Relaxed structures from a DFT study of HF adsorbed on bare β-Si3N4(10-10)

They can include metastable forms and reference structures, such as a clean host or a free molecule. Learned potentials proposed many of the starting structures, and made any amorphous part.

A slab (FH13N48Si36), relaxed in r2SCAN+rVV10 with the first 48 atoms held:
98
Lattice="11.5584 0 0 -1.5723 11.451 0 0 0 23" pbc="T T F"
H 10.957 0.417 5
H 8.768 2.325 5
H 6.58 4.234 5
H 4.391 6.143 5
H 2.203 8.051 5
H 0.014 9.96 5
H 4.838 0.961 6.159
H 2.649 2.869 6.159
H 0.461 4.778 6.159
H 9.831 6.686 6.159
H 7.642 8.595 6.159
H 5.454 10.504 6.159
Si 10.872 0.317 6.477
Si 8.683 2.225 6.477
Si 6.495 4.134 6.477
Si 4.306 6.042 6.477
Si 2.118 7.951 6.477
Si -0.071 9.859 6.477
N 5.232 0.477 6.955
N 9.247 0.663 6.975
N 3.044 2.386 6.955
N 7.058 2.571 6.975
N 0.855 4.294 6.955
N 4.87 4.48 6.975
N 10.225 6.203 6.955
N 2.681 6.388 6.975
N 8.037 8.111 6.955
N 0.493 8.297 6.975
N 5.848 10.02 6.955
N 9.863 10.205 6.975
N 0.355 1.511 7.179
N 9.725 3.42 7.179
N 7.536 5.328 7.179
N 5.348 7.237 7.179
N 3.159 9.145 7.179
N 0.971 11.054 7.179
Si 1.998 1.187 7.629
Si -0.191 3.095 7.629
Si 9.18 5.003 7.629
Si 6.991 6.912 7.629
Si 4.803 8.82 7.629
Si 2.614 10.729 7.629
Si 6.138 1.516 7.997
Si 3.95 3.425 7.997
Si 1.761 5.333 7.997
Si -0.427 7.242 7.997
Si 8.943 9.15 7.997
Si 6.754 11.059 7.997
N 7.28 0.613 8.9
N 5.053 2.505 8.917
N 2.9 4.425 8.904
N 0.69 6.337 8.908
N 10.082 8.241 8.907
N 7.87 10.151 8.906
N -0.038 3.243 9.358
N 7.143 7.058 9.358
N 2.78 10.887 9.35
N 1.99 1.159 9.453
N 9.149 4.946 9.471
N 4.774 8.765 9.469
Si 3.452 0.549 10.363
Si 1.2 2.531 10.389
Si 10.646 4.371 10.397
Si 8.374 6.347 10.397
Si 6.264 8.184 10.396
Si 3.999 10.164 10.398
Si 7.387 0.75 10.646
Si 5.217 2.636 10.661
Si 3.003 4.567 10.653
Si 0.836 6.459 10.66
Si 10.188 8.379 10.659
Si 8.009 10.267 10.657
Si 8.079 3.725 10.829
Si 3.698 7.54 10.829
N 6.971 2.467 10.874
N 2.594 6.282 10.875
N 9.764 10.092 10.885
Si -0.693 11.343 10.851
N 9.098 0.483 11.016
N 4.718 4.292 11.027
N 0.344 8.12 11.041
N 0.216 1.362 11.349
Si 10.156 1.687 11.312
Si 5.776 5.499 11.32
N 0.855 10.877 11.316
N 4.276 1.514 11.382
N 9.615 3.244 11.355
N 2.079 3.451 11.373
N 7.394 5.178 11.358
N -0.103 5.354 11.379
N 5.235 7.055 11.351
N 9.25 7.274 11.376
N 3.02 8.997 11.352
N 7.065 9.173 11.38
Si 1.402 9.321 11.371
N 4.874 11.103 11.366
H 4.29 0.643 12.818
F 2.576 11.442 13.517

A slab (FH13N48Si36), relaxed in r2SCAN+rVV10 with the first 48 atoms held:
98
Lattice="11.5584 0 0 -1.5723 11.451 0 0 0 23" pbc="T T F"
H 10.957 0.417 5
H 8.768 2.325 5
H 6.58 4.234 5
H 4.391 6.143 5
H 2.203 8.051 5
H 0.014 9.96 5
H 4.838 0.961 6.159
H 2.649 2.869 6.159
H 0.461 4.778 6.159
H 9.831 6.686 6.159
H 7.642 8.595 6.159
H 5.454 10.504 6.159
Si 10.872 0.317 6.477
Si 8.683 2.225 6.477
Si 6.495 4.134 6.477
Si 4.306 6.042 6.477
Si 2.118 7.951 6.477
Si -0.071 9.859 6.477
N 5.232 0.477 6.955
N 9.247 0.663 6.975
N 3.044 2.386 6.955
N 7.058 2.571 6.975
N 0.855 4.294 6.955
N 4.87 4.48 6.975
N 10.225 6.203 6.955
N 2.681 6.388 6.975
N 8.037 8.111 6.955
N 0.493 8.297 6.975
N 5.848 10.02 6.955
N 9.863 10.205 6.975
N 0.355 1.511 7.179
N 9.725 3.42 7.179
N 7.536 5.328 7.179
N 5.348 7.237 7.179
N 3.159 9.145 7.179
N 0.971 11.054 7.179
Si 1.998 1.187 7.629
Si -0.191 3.095 7.629
Si 9.18 5.003 7.629
Si 6.991 6.912 7.629
Si 4.803 8.82 7.629
Si 2.614 10.729 7.629
Si 6.138 1.516 7.997
Si 3.95 3.425 7.997
Si 1.761 5.333 7.997
Si -0.427 7.242 7.997
Si 8.943 9.15 7.997
Si 6.754 11.059 7.997
N 7.265 0.593 8.908
N 5.074 2.526 8.9
N 2.905 4.431 8.898
N 0.689 6.335 8.898
N 10.079 8.239 8.895
N 7.862 10.144 8.906
N -0.026 3.25 9.359
N 7.143 7.068 9.363
N 2.776 10.871 9.356
N 1.985 1.14 9.471
N 9.16 4.958 9.473
N 4.724 8.746 9.502
Si 3.453 0.523 10.419
Si 1.216 2.54 10.398
Si 10.675 4.395 10.399
Si 8.404 6.371 10.4
Si 6.294 8.193 10.418
Si 4.007 10.22 10.364
Si 5.22 2.647 10.645
Si 3.016 4.597 10.638
Si 0.848 6.52 10.644
Si 10.25 8.409 10.639
Si 7.401 0.768 10.655
Si 8.042 10.286 10.652
Si 8.102 3.744 10.822
N 2.62 6.337 10.833
Si 3.747 7.567 10.775
Si -0.643 11.363 10.841
N 6.988 2.485 10.862
N 9.793 10.117 10.859
N 9.115 0.502 11.006
N 4.734 4.32 11.005
N 0.409 8.179 10.985
Si 10.18 1.706 11.3
Si 5.799 5.516 11.313
N 0.234 1.375 11.358
N 4.293 1.532 11.36
N 9.637 3.265 11.358
N 2.087 3.49 11.367
N 7.419 5.2 11.364
N -0.075 5.395 11.366
N 5.255 7.079 11.377
N 9.28 7.319 11.358
N 7.076 9.206 11.387
N 0.874 10.878 11.367
N 4.896 11.097 11.38
N 3.082 9.05 11.524
Si 1.306 9.31 11.83
H 3.562 9.222 12.417
F 1.275 9.139 13.399
